Relaxed surfaces of Zr5Si3 (I4/mcm)

Miller indices refer to the conventional cell with roughly a = 10.6 Å, c = 5.4 Å. A slab's termination, or an adsorbate's site, needn't be the most stable one. Unless it was free, the lattice is the bulk crystal's, which may come from another functional.

A (101) slab (18 Si and 30 Zr atoms), relaxed in r2SCAN:
48
Lattice="8.0013 0 0 0.8918 7.9514 0 0 0 28.5572" pbc="T T F"
Zr 1.678 4.688 7.758
Si 6.191 0.794 8.171
Zr 6.778 6.099 8.16
Si 2.179 2.123 8.315
Zr 4.697 3.17 8.255
Zr 1.674 7.688 8.477
Si 3.861 5.849 8.822
Zr 7.645 2.868 9.217
Zr 3.838 0.433 9.736
Si 8.468 5.412 10.214
Zr 2.693 3.625 10.604
Zr 5.775 5.195 10.641
Si 1.311 1.235 10.712
Zr 6.757 0.103 10.904
Si 5.289 2.496 11.118
Zr 2.721 6.581 11.465
Zr 7.913 3.015 12.327
Si 5.332 7.079 12.64
Zr 2.991 1.536 12.909
Si 0.443 0.418 13.091
Zr 4.892 4.386 13.091
Zr 7.948 5.968 13.22
Si 2.167 4.247 13.508
Zr 5.888 1.177 13.933
Zr 3.005 6.774 14.624
Si 6.726 3.704 15.049
Zr 0.945 1.984 15.337
Zr 4.001 3.565 15.467
Si 8.45 7.534 15.466
Zr 5.902 6.415 15.648
Si 3.561 0.872 15.917
Zr 0.98 4.936 16.23
Zr 6.172 1.37 17.093
Si 3.604 5.455 17.439
Zr 2.136 7.848 17.654
Si 7.582 6.717 17.845
Zr 3.118 2.756 17.916
Zr 6.2 4.326 17.954
Si 0.425 2.539 18.343
Zr 5.055 7.518 18.821
Zr 1.248 5.083 19.34
Si 5.032 2.102 19.735
Zr 7.219 0.264 20.08
Si 6.714 5.828 20.243
Zr 4.196 4.782 20.303
Zr 2.115 1.852 20.397
Si 2.702 7.157 20.386
Zr 7.215 3.263 20.8

A (001) slab (24 Si and 40 Zr atoms), relaxed in r2SCAN:
64
Lattice="10.6663 0 0 0 10.6663 0 0 0 25.6847" pbc="T T F"
Zr 0 5.333 7.511
Si 0 0 7.605
Zr 2.272 0.807 8.783
Zr 9.892 2.319 8.778
Zr 0.774 8.347 8.778
Zr 8.394 9.859 8.783
Si 7.092 1.819 8.922
Si 1.768 3.592 8.903
Si 8.898 7.074 8.903
Si 3.574 8.847 8.922
Zr 4.503 3.061 9.024
Zr 6.164 7.605 9.024
Zr 7.703 4.513 9.076
Zr 2.964 6.153 9.076
Zr 5.333 0 9.856
Si 0 0 10.094
Zr 0 5.333 10.132
Si 5.333 5.333 10.208
Zr 8.384 0.869 11.409
Si 3.658 1.65 11.424
Zr 0.875 2.264 11.428
Zr 9.791 8.402 11.428
Si 7.008 9.017 11.424
Zr 2.283 9.797 11.409
Zr 6.179 3.052 11.598
Si 8.959 3.633 11.571
Zr 3.061 4.457 11.622
Zr 7.606 6.209 11.622
Si 1.707 7.033 11.571
Zr 4.487 7.614 11.598
Si 0 0 12.764
Zr 5.333 0 12.803
Zr 0 5.333 12.881
Si 5.333 5.333 12.92
Zr 2.272 0.876 14.062
Si 7.04 1.7 14.113
Zr 9.821 2.281 14.087
Zr 0.846 8.386 14.087
Si 3.626 8.966 14.113
Zr 8.394 9.79 14.062
Zr 4.458 3.069 14.257
Si 1.675 3.684 14.261
Zr 7.616 4.464 14.275
Zr 3.05 6.202 14.275
Si 8.991 6.983 14.261
Zr 6.208 7.597 14.257
Si 0 0 15.477
Zr 5.333 0 15.553
Si 5.333 5.333 15.591
Zr 0 5.333 15.828
Zr 8.297 0.82 16.609
Zr 2.37 9.846 16.609
Zr 0.831 2.272 16.66
Zr 9.836 8.395 16.66
Si 3.565 1.741 16.782
Si 8.907 3.514 16.763
Si 1.759 7.152 16.763
Si 7.101 8.925 16.782
Zr 6.107 3.014 16.907
Zr 3.061 4.526 16.902
Zr 7.605 6.14 16.902
Zr 4.559 7.653 16.907
Si 5.333 5.333 18.08
Zr 5.333 0 18.174

A (110) slab (12 Si and 20 Zr atoms), relaxed in r2SCAN with the first 11 atoms held:
32
Lattice="5.3424 0 0 2.6712 7.5422 0 0 0 28.537" pbc="T T F"
Zr 2.671 2.224 12.274
Zr 2.671 5.319 12.274
Si 5.342 3.771 12.627
Zr 5.342 1.003 13.495
Zr 5.342 6.539 13.495
Si 2.671 1.356 15.042
Zr 1.336 3.771 15.042
Zr 4.007 3.771 15.042
Si 2.671 6.186 15.042
Zr 5.342 1.003 16.59
Zr 5.342 6.539 16.59
Zr 4.061 3.771 7.601
Zr 6.624 3.771 7.601
Si 5.342 1.385 7.73
Si 5.342 6.157 7.73
Zr 2.671 1.041 8.915
Zr 2.671 6.501 8.915
Si 2.671 3.771 9.912
Zr 5.342 2.243 10.322
Zr 5.342 5.299 10.322
Si 1.336 0 11.232
Si 4.007 0 11.232
Si 5.342 3.771 17.469
Zr 2.671 2.232 17.843
Zr 2.671 5.311 17.843
Si 1.336 0 18.785
Si 4.007 0 18.785
Zr 5.342 2.172 19.794
Zr 5.342 5.37 19.794
Si 2.671 3.771 20.326
Zr 2.671 1.008 20.936
Zr 2.671 6.534 20.936

A (211) slab (18 Si and 30 Zr atoms), relaxed in r2SCAN:
48
Lattice="8.0013 0 0 -2.6753 10.6745 0 0 0 25.3035" pbc="T T F"
Zr 5.659 4.186 7.861
Zr 0.003 9.014 7.909
Zr 4.828 7.396 8.117
Zr 4.921 0.812 8.16
Si -0.574 6.244 8.155
Si 2.229 1.029 8.57
Zr 0.885 3.968 9.066
Si 2.657 9.09 9.091
Zr 5.283 10.297 9.148
Si 3.502 5.36 9.239
Si 6.681 2.393 9.73
Zr 3.958 2.653 9.95
Si -1.349 8.017 10.019
Zr 1.227 6.923 10.236
Zr 6.111 5.353 10.471
Zr 0.334 10.095 10.73
Zr 4.104 7.701 11.113
Zr 0.963 1.813 11.274
Zr 5.919 0.226 11.373
Zr 3.093 4.445 11.762
Si -2.217 9.778 11.79
Si 0.397 4.774 12.031
Si 3.543 1.857 12.569
Zr 6.152 3.138 12.619
Zr -0.826 7.537 12.685
Si 1.783 8.817 12.734
Si 4.929 5.9 13.272
Si 7.543 0.897 13.513
Zr 2.233 6.23 13.541
Zr -0.593 10.448 13.931
Zr 4.363 8.861 14.029
Zr 1.222 2.974 14.19
Zr 4.992 0.58 14.574
Zr -0.785 5.322 14.832
Zr 4.099 3.751 15.067
Si 6.675 2.657 15.285
Zr 1.368 8.021 15.353
Si -1.355 8.281 15.574
Si 1.824 5.314 16.065
Zr 0.043 0.378 16.155
Si 2.669 1.585 16.213
Zr 4.441 6.706 16.237
Si 3.097 9.646 16.733
Si 5.9 4.431 17.148
Zr 0.405 9.862 17.144
Zr 0.498 3.279 17.187
Zr 5.323 1.661 17.395
Zr -0.333 6.488 17.442

A (100) slab (12 Si and 20 Zr atoms), relaxed in r2SCAN:
32
Lattice="5.3424 0 0 0 10.6663 0 0 0 24.8968" pbc="T T F"
Zr 0 0.78 7.614
Zr 2.671 9.886 7.614
Si 0 3.338 8.217
Si 2.671 7.328 8.217
Zr 2.671 2.273 8.856
Zr 0 8.393 8.856
Zr 1.336 5.333 9.605
Zr 4.007 5.333 9.605
Si 1.336 0 9.853
Si 4.007 0 9.853
Zr 0 2.243 10.757
Zr 2.671 8.423 10.757
Si 2.671 3.655 11.382
Si 0 7.012 11.382
Zr 2.671 0.848 12.126
Zr 0 9.818 12.126
Zr 0 4.485 12.771
Zr 2.671 6.181 12.771
Si 0 1.678 13.515
Si 2.671 8.988 13.515
Zr 2.671 3.09 14.14
Zr 0 7.576 14.14
Si 1.336 5.333 15.044
Si 4.007 5.333 15.044
Zr 1.336 0 15.292
Zr 4.007 0 15.292
Zr 0 3.06 16.041
Zr 2.671 7.606 16.041
Si 2.671 1.995 16.68
Si 0 8.671 16.68
Zr 2.671 4.553 17.283
Zr 0 6.113 17.283

A (112) slab (30 Si and 50 Zr atoms), relaxed in r2SCAN:
80
Lattice="8.0013 0 0 0 15.0844 0 0 0 27.5896" pbc="T T F"
Si 0.236 0.094 7.615
Si 4.483 13.672 7.815
Zr 5.727 0.949 8.117
Zr 5.6 6.607 8.299
Zr 7.017 12.896 8.415
Si 6.648 3.837 8.479
Zr 4.153 11.165 8.509
Zr 7.072 9.77 8.603
Zr 4.007 3.808 8.707
Zr 0.927 2.228 9.103
Zr 0.932 5.301 9.223
Si 1.254 11.323 9.234
Zr 2.125 14.075 9.227
Zr 2.093 8.584 9.603
Si 7.539 0.003 9.979
Si 7.554 7.517 9.952
Si 3.54 1.365 10.087
Si 3.536 6.203 10.128
Zr 5.019 8.574 10.593
Zr 4.984 14.063 10.584
Si 5.816 11.311 10.687
Zr 6.124 2.224 10.931
Zr 6.103 5.347 10.956
Zr 3.113 11.314 11.194
Zr 3.065 3.783 11.294
Zr 0.05 12.861 11.545
Zr 0.051 9.737 11.602
Si 0.344 3.776 11.753
Zr 1.189 1.008 11.964
Zr 1.169 6.523 11.999
Si 6.659 0.006 12.54
Si 2.661 8.912 12.523
Si 2.664 13.734 12.503
Si 6.654 7.533 12.567
Zr 4.093 1.006 13.095
Zr 4.078 6.535 13.08
Si 4.929 3.765 13.394
Zr 5.271 9.786 13.451
Zr 5.245 12.869 13.453
Zr 2.2 3.756 13.806
Zr 2.234 11.329 13.784
Zr 7.191 2.216 14.137
Zr 7.164 5.298 14.138
Si 7.506 11.32 14.196
Zr 0.356 8.549 14.51
Zr 0.341 14.078 14.494
Si 5.782 7.552 15.022
Si 5.776 15.079 15.049
Si 1.771 1.35 15.087
Si 1.773 6.172 15.067
Zr 3.265 8.562 15.59
Zr 3.245 14.077 15.626
Si 4.09 11.309 15.836
Zr 4.384 2.224 16.045
Zr 4.383 5.347 15.988
Zr 1.369 11.302 16.296
Zr 1.321 3.77 16.395
Zr 6.333 9.738 16.633
Zr 6.311 12.86 16.658
Si 6.619 3.774 16.902
Zr 7.451 1.022 17.006
Zr 7.416 6.51 16.996
Si 0.898 8.881 17.461
Si 0.894 13.719 17.503
Si 4.882 7.568 17.637
Si 4.896 15.082 17.611
Zr 2.342 6.5 17.986
Zr 2.31 1.01 18.362
Si 3.18 3.762 18.355
Zr 3.502 9.783 18.366
Zr 3.507 12.857 18.487
Zr 0.427 11.276 18.883
Zr 5.363 5.314 18.987
Zr 0.281 3.92 19.08
Si 5.788 11.247 19.111
Zr 5.418 2.188 19.175
Zr 6.836 8.477 19.291
Zr 6.709 14.136 19.472
Si 7.952 1.412 19.775
Si 4.198 14.991 19.975

A (111) slab (30 Si and 50 Zr atoms), relaxed in r2SCAN:
80
Lattice="11.9294 0 0 -2.3925 11.687 0 0 0 25.8988" pbc="T T F"
Si 8.591 0.943 7.843
Zr 8.092 6.097 8.341
Zr 9.944 8.417 8.371
Zr 4.202 11.027 8.414
Si 4.424 1.239 8.489
Zr 10.993 1.967 8.462
Zr -0.612 5.366 8.469
Si 5.348 5.363 8.511
Zr 2.66 6.345 8.482
Si -1.818 11.213 8.602
Zr 6.781 2.844 8.726
Zr 0.828 10.382 8.9
Si 1.375 3.752 9.017
Zr 5.567 8.041 9.133
Zr 7.472 10.541 9.106
Si 0.365 7.703 9.704
Si 9.22 3.975 9.754
Zr 4.006 3.571 10.109
Zr 2.014 1.243 10.212
Si 8.01 8.081 10.457
Zr 2.836 8.74 10.587
Zr 8.643 1.347 10.655
Si 4.182 6.293 10.72
Zr 5.436 0.433 10.798
Si 11.31 0.506 10.778
Zr 10.138 6.346 10.821
Zr 6.817 5.486 10.932
Si 5.146 10.382 10.933
Zr -1.666 9.787 11.027
Zr 1.534 5.637 11.221
Zr -0.467 3.247 11.288
Si 6.306 2.839 11.79
Si 0.86 10.784 11.818
Zr 5.623 7.99 12.397
Zr 7.52 10.451 12.465
Si 2.05 3.196 12.578
Zr 8.733 3.923 12.832
Zr 0.343 8.144 12.762
Zr 4.172 1.465 12.903
Si 2.984 7.275 12.925
Si 10.125 1.497 12.974
Zr 8.937 7.307 12.996
Zr 0.837 0.628 13.137
Zr 4.376 4.849 13.067
Si -0.87 5.576 13.321
Zr 3.197 10.008 13.434
Zr 7.486 0.782 13.501
Si 6.803 5.933 14.109
Si 9.857 9.675 14.08
Zr 1.647 5.525 14.611
Zr -0.355 3.135 14.677
Zr 0.453 10.672 14.872
Zr 6.292 3.286 14.967
Si 5.57 10.077 14.965
Zr 2.971 2.426 15.078
Si 1.799 8.266 15.121
Zr 7.673 8.339 15.101
Si 8.928 2.479 15.179
Zr 4.466 7.425 15.243
Zr 10.274 0.032 15.312
Si 5.099 0.691 15.441
Zr -0.834 7.529 15.687
Zr 9.103 5.201 15.79
Si 3.889 4.797 16.145
Si 0.814 1.069 16.195
Zr 7.542 0.731 16.766
Zr 3.245 9.918 16.792
Si -0.196 5.02 16.882
Zr -2.04 10.077 16.999
Zr 6.328 5.928 17.173
Si 0.605 9.246 17.297
Zr 10.449 2.427 17.417
Zr 1.792 3.406 17.429
Si 7.762 3.409 17.388
Zr 2.117 6.805 17.437
Si 8.685 7.533 17.41
Zr 3.165 0.355 17.527
Zr 6.515 9.432 17.484
Zr 5.017 2.675 17.558
Si 4.518 7.829 18.055

A (411) slab (30 Si and 50 Zr atoms), relaxed in r2SCAN:
80
Lattice="11.0046 0 0 1.2789 11.8607 0 0 0 25.5931" pbc="T T F"
Zr 7.691 0.679 7.584
Si 8.051 6.81 7.602
Zr 3.247 8.467 7.672
Si 11.578 9.392 7.794
Zr 5.497 5.681 7.996
Zr 0.84 3.849 8.124
Zr 5.852 11.125 8.102
Zr 8.398 4.209 8.217
Si 2.856 1.634 8.299
Si 10.013 1.74 8.317
Zr 2.391 11.416 8.326
Zr 8.708 9.377 8.384
Zr 5.585 2.339 8.637
Si 2.536 6.091 8.631
Si 6.089 8.327 8.566
Zr 10.621 6.791 8.684
Zr 3.621 3.756 9.844
Si 4.159 9.772 9.856
Zr 10.714 11.252 9.881
Si 6.506 0.149 9.957
Zr 7.785 6.762 10.324
Zr 1.649 8.549 10.267
Zr 0.745 1.997 10.432
Si 6.215 4.427 10.383
Si 9.993 4.573 10.468
Zr 4.469 7.072 10.515
Zr 8.333 2.266 10.605
Zr 3.53 0.425 10.74
Si 9.669 8.866 10.913
Zr 1.599 5.201 11.035
Zr 6.67 9.625 11.068
Si 2.264 11.148 11.073
Zr 5.59 2.226 12.146
Si 10.014 0.718 12.231
Zr 10.643 6.639 12.201
Si 2.632 2.991 12.317
Zr 8.779 11.389 12.543
Zr 7.822 4.799 12.706
Zr 3.906 9.572 12.665
Si 2.292 7.26 12.769
Si 6.101 7.427 12.824
Zr 4.487 5.114 12.928
Zr 11.576 9.887 12.887
Zr 10.619 3.297 13.05
Si 5.761 11.696 13.276
Zr 1.524 0.6 13.447
Si 8.104 2.108 13.362
Zr 8.755 8.048 13.392
Si 6.129 3.539 14.52
Zr 1.724 5.062 14.525
Zr 6.794 9.485 14.558
Si 9.729 5.82 14.68
Zr 3.585 2.401 14.853
Zr 9.786 0.56 14.988
Zr 3.924 7.615 15.078
Si 9.405 10.114 15.125
Zr 6.369 0.829 15.161
Si 2.179 10.259 15.21
Zr 6.744 6.138 15.326
Zr 11.612 7.924 15.269
Si 0.608 2.677 15.636
Zr 8.684 3.434 15.712
Si 4.234 4.915 15.738
Zr 4.772 10.93 15.749
Zr 8.777 7.895 16.909
Zr 1.53 0.487 16.956
Si 2.304 6.36 17.027
Si 5.857 8.595 16.962
Zr 10.69 5.309 17.209
Si 8.106 1.086 17.276
Si 4.258 1.191 17.294
Zr 6.002 3.27 17.267
Zr 11 10.478 17.376
Zr 2.541 3.561 17.491
Zr 7.553 10.837 17.469
Zr 2.897 9.006 17.597
Si 7.82 5.294 17.799
Zr 5.146 6.219 17.921
Zr 10.428 2.147 18.009
Si 11.347 7.877 17.991

A (301) slab (24 Si and 40 Zr atoms), relaxed in r2SCAN with the first 24 atoms held:
64
Lattice="10.6663 0 0 5.3331 9.626 0 0 0 26.5408" pbc="T T F"
Si 14.292 9.411 11.163
Si 12.374 6.125 11.28
Zr 11.529 9.093 11.641
Zr 7.615 2.477 11.94
Si 5.333 4.067 11.961
Zr 10.666 4.067 11.961
Zr 7.615 5.657 11.983
Zr 6.196 8.666 12.282
Si 1.708 2.009 12.643
Si 8.959 8.348 12.76
Zr 4.47 1.691 13.121
Zr 3.051 4.7 13.42
Si 5.333 6.29 13.441
Zr 10.666 6.29 13.441
Zr 13.718 7.88 13.463
Zr 9.803 1.264 13.762
Si 8.959 4.232 14.123
Si 7.041 0.946 14.24
Zr 6.196 3.914 14.601
Zr 2.282 0.478 14.943
Zr 7.615 6.924 14.9
Si 5.333 8.514 14.921
Zr 10.666 8.514 14.921
Zr 11.529 3.488 15.242
Zr 5.516 6.751 7.523
Si 10.6 6.964 7.602
Zr 8.355 5.545 7.735
Zr 8.263 8.62 7.659
Zr 4.392 2.192 7.986
Si 1.846 1.673 8.433
Si 3.644 5.032 8.388
Zr 11.515 4.559 8.676
Zr 12.915 7.554 8.905
Zr 5.333 9.224 8.933
Si 10.7 9.282 8.898
Zr 7.652 1.343 9.065
Zr 6.163 4.261 9.418
Si 7.02 7.221 9.694
Si 8.907 3.948 9.879
Zr 9.825 6.898 10.222
Zr 10.663 1.809 10.447
Zr 3.083 0.218 10.468
Si 5.343 1.825 10.492
Zr 3.014 3.426 10.531
Zr 4.473 6.5 10.79
Si 12.354 6.463 15.618
Si 3.65 3.24 15.824
Zr 4.457 6.119 16.044
Zr 13.698 9.178 16.283
Si 10.699 1.11 16.429
Zr 5.299 1.16 16.385
Zr 8.385 2.8 16.566
Zr 9.858 5.732 16.807
Si 7.008 5.301 16.981
Si 8.93 8.624 17.04
Zr 6.224 8.227 17.507
Zr 2.405 1.637 17.782
Zr 12.887 4.975 17.843
Si 10.751 3.182 17.951
Zr 5.312 3.581 17.992
Zr 11.632 8.096 18.095
Si 7.037 1.194 18.39
Si 14.356 7.499 18.486
Zr 9.554 0.64 18.852

A (321) slab (24 Si and 40 Zr atoms), relaxed in r2SCAN:
64
Lattice="8.0013 0 0 3.5425 14.676 0 0 0 24.3197" pbc="T T F"
Si 3.326 4.56 7.645
Si 6.666 7.122 7.732
Zr 8.433 14.358 7.681
Zr 1.027 2.966 7.896
Zr 6.178 11.913 7.936
Si 2.219 0.108 8.002
Zr 8.23 9.357 7.952
Zr 9.109 6.124 8.279
Zr 3.203 10.292 8.547
Zr 6.139 4.605 8.598
Si 6.7 1.598 8.783
Zr 4.077 7.027 8.81
Zr 3.993 1.99 8.852
Si 5.744 9.266 8.857
Zr 3.523 13.466 8.853
Si 8.874 12.124 8.963
Si 9.76 8.477 10.003
Zr 3.084 4.072 10.278
Si 4.889 11.476 10.282
Zr 0.989 1.419 10.43
Si 8.35 4.469 10.404
Zr 7.153 7.366 10.425
Zr 6.577 13.655 10.42
Zr 7.419 10.483 10.813
Zr 9.474 14.517 10.865
Zr 6.131 3.023 11.307
Si 4.927 5.864 11.267
Zr 4.361 8.937 11.269
Zr 10.34 11.38 11.349
Zr 2.187 6.255 11.519
Si 4.015 13.581 11.545
Si 3.555 1.746 11.612
Si 7.989 12.93 12.708
Si 7.529 1.094 12.775
Zr 9.357 8.421 12.8
Zr 1.204 3.296 12.971
Zr 5.413 11.653 13.013
Zr 7.182 5.739 13.051
Si 6.616 8.812 13.053
Zr 2.07 0.159 13.455
Zr 4.125 4.193 13.507
Zr 4.967 1.021 13.899
Zr 4.391 7.309 13.894
Si 3.194 10.207 13.916
Zr 10.555 13.257 13.89
Si 6.655 3.2 14.038
Zr 8.46 10.604 14.042
Si 1.784 6.199 14.316
Si 2.67 2.551 15.357
Zr 8.02 1.21 15.466
Si 5.799 5.409 15.463
Zr 7.467 7.649 15.51
Zr 7.551 12.686 15.468
Si 4.843 13.078 15.537
Zr 5.404 10.071 15.721
Zr 8.34 4.384 15.772
Zr 2.435 8.552 16.041
Si 9.325 14.568 16.318
Zr 5.366 2.763 16.383
Zr 3.313 5.319 16.367
Zr 10.517 11.71 16.424
Zr 3.111 0.318 16.639
Si 4.878 7.554 16.587
Si 8.218 10.116 16.675

A (110) slab (24 Si and 40 Zr atoms), relaxed in r2SCAN:
64
Lattice="5.3424 0 0 0 15.0844 0 0 0 30.0844" pbc="T T F"
Si 2.671 8.852 7.744
Zr 1.401 11.313 7.653
Zr 3.941 11.313 7.653
Si 2.671 13.774 7.744
Zr 0 8.582 8.956
Zr 0 14.044 8.956
Zr 2.671 1.02 9.101
Zr 2.671 6.523 9.101
Si 2.671 3.771 9.743
Si 0 11.313 9.951
Zr 0 2.195 10.28
Zr 0 5.347 10.28
Zr 2.671 9.788 10.353
Zr 2.671 12.838 10.353
Si 1.316 7.556 11.258
Si 4.026 7.556 11.258
Si 1.316 15.071 11.258
Si 4.026 15.071 11.258
Zr 2.671 2.225 12.202
Zr 2.671 5.317 12.202
Zr 0 9.772 12.321
Zr 0 12.854 12.321
Si 0 3.771 12.566
Si 2.671 11.313 12.706
Zr 0 1.005 13.489
Zr 0 6.537 13.489
Zr 2.671 8.551 13.505
Zr 2.671 14.075 13.505
Si 2.671 1.358 15.017
Zr 1.336 3.771 14.972
Zr 4.007 3.771 14.972
Si 2.671 6.184 15.017
Si 0 8.901 15.067
Zr 1.336 11.313 15.112
Zr 4.007 11.313 15.112
Si 0 13.726 15.067
Zr 0 1.009 16.579
Zr 0 6.533 16.579
Zr 2.671 8.547 16.595
Zr 2.671 14.079 16.595
Si 0 3.771 17.379
Si 2.671 11.313 17.518
Zr 2.671 2.23 17.763
Zr 2.671 5.312 17.763
Zr 0 9.768 17.882
Zr 0 12.859 17.882
Si 1.355 0.014 18.827
Si 3.987 0.014 18.827
Si 1.355 7.529 18.827
Si 3.987 7.529 18.827
Zr 0 2.246 19.732
Zr 0 5.296 19.732
Zr 2.671 9.737 19.804
Zr 2.671 12.889 19.804
Si 2.671 3.771 20.134
Si 0 11.313 20.341
Zr 0 8.562 20.984
Zr 0 14.065 20.984
Zr 2.671 1.04 21.129
Zr 2.671 6.502 21.129
Si 0 1.31 22.34
Si 0 6.232 22.34
Zr 1.27 3.771 22.432
Zr 4.072 3.771 22.432

A (301) slab (48 Si and 80 Zr atoms), relaxed in r2SCAN:
128
Lattice="10.6663 0 0 0 19.2519 0 0 0 26.8827" pbc="T T F"
Zr 5.558 6.712 7.552
Si 10.614 6.998 7.672
Zr 8.284 8.617 7.716
Zr 8.386 5.548 7.783
Zr 4.215 2.205 7.946
Zr 9.684 11.958 8.064
Si 3.658 4.995 8.404
Si 7.189 11.284 8.447
Si 9.043 14.709 8.394
Si 1.664 1.767 8.455
Zr 0.873 4.586 8.737
Zr 6.312 14.035 8.73
Si 5.394 18.953 8.828
Zr 5.357 9.189 8.927
Si 0.044 9.322 8.915
Zr 7.545 17.15 8.936
Zr 10.609 18.624 8.859
Zr 7.702 1.296 8.987
Zr 2.271 7.61 8.98
Zr 2.342 10.966 9.123
Zr 6.153 4.186 9.41
Zr 0.919 14.053 9.418
Si 7.039 7.195 9.735
Si 3.616 13.539 9.792
Si 8.9 3.948 9.916
Si 1.638 16.903 9.89
Zr 4.517 16.393 9.983
Zr 3.018 0.094 10.21
Zr 9.832 6.941 10.296
Si 5.317 1.722 10.391
Zr 10.609 1.811 10.477
Zr 3.011 3.345 10.543
Zr 8.455 9.885 10.522
Zr 5.337 11.381 10.465
Si 0.049 11.559 10.517
Zr 8.369 13.081 10.62
Zr 4.499 6.417 10.784
Zr 9.759 16.139 10.854
Si 8.938 18.973 10.987
Si 3.626 9.349 11.119
Si 7.005 15.733 11.216
Si 1.731 6.081 11.271
Zr 6.168 18.619 11.505
Zr 0.859 9.166 11.664
Zr 7.592 2.359 11.853
Zr 5.356 13.666 11.905
Si 5.322 4.001 11.996
Zr 10.663 4.062 12.005
Zr 7.621 5.587 11.999
Zr 2.308 12.16 11.954
Si 0.017 13.756 12.015
Zr 2.336 15.355 12.01
Zr 6.212 8.593 12.245
Zr 0.845 18.41 12.268
Si 3.613 17.979 12.649
Si 1.668 1.984 12.672
Si 7.023 11.583 12.66
Si 8.995 8.353 12.811
Zr 4.437 1.566 13.031
Zr 9.809 11.378 13.162
Zr 3.027 4.597 13.431
Si 5.329 6.208 13.435
Zr 3.038 7.803 13.42
Zr 5.341 15.951 13.407
Si 10.662 15.998 13.448
Zr 0.008 6.255 13.476
Zr 8.371 14.404 13.463
Zr 8.36 17.61 13.452
Zr 4.476 10.829 13.72
Zr 9.771 1.389 13.852
Si 3.662 13.853 14.072
Si 7.001 0.97 14.21
Si 8.946 4.227 14.234
Si 1.69 10.624 14.223
Zr 6.179 3.797 14.615
Zr 0.879 13.614 14.638
Zr 7.669 6.852 14.873
Si 5.35 8.45 14.868
Zr 7.641 10.047 14.928
Zr 2.288 16.619 14.884
Zr 5.329 18.145 14.877
Si 10.655 18.206 14.887
Zr 2.259 0.596 15.03
Zr 0.023 8.541 14.978
Zr 6.192 13.041 15.219
Zr 0.835 3.587 15.377
Si 7.064 16.125 15.611
Si 1.672 6.474 15.667
Si 8.959 12.858 15.763
Si 3.605 3.234 15.896
Zr 4.426 6.068 16.029
Zr 9.832 15.789 16.098
Zr 3.036 9.126 16.263
Zr 8.345 18.861 16.34
Zr 5.276 1.144 16.405
Si 5.382 10.648 16.366
Zr 0.004 10.826 16.418
Zr 3.122 12.321 16.361
Si 10.65 1.233 16.492
Zr 4.499 15.266 16.586
Zr 8.351 2.861 16.673
Zr 9.85 5.813 16.9
Si 6.971 5.303 16.993
Si 3.567 18.259 16.967
Si 8.949 8.668 17.091
Si 1.706 15.012 17.148
Zr 6.253 8.154 17.464
Zr 0.82 18.02 17.473
Zr 7.675 11.241 17.759
Zr 2.368 1.659 17.895
Zr 2.212 5.057 17.947
Zr 7.605 14.597 17.902
Zr 5.276 3.583 18.024
Si 5.377 12.885 17.968
Zr 0.024 13.018 17.955
Si 0.061 3.254 18.055
Zr 6.206 17.621 18.145
Zr 0.979 8.172 18.152
Si 6.997 1.187 18.428
Si 1.856 10.923 18.435
Si 3.71 7.498 18.489
Si 8.991 17.212 18.479
Zr 4.351 10.248 18.819
Zr 9.548 0.749 18.937
Zr 3.053 16.658 19.099
Zr 2.95 13.59 19.167
Si 5.28 15.209 19.211
Zr 0.225 15.495 19.331
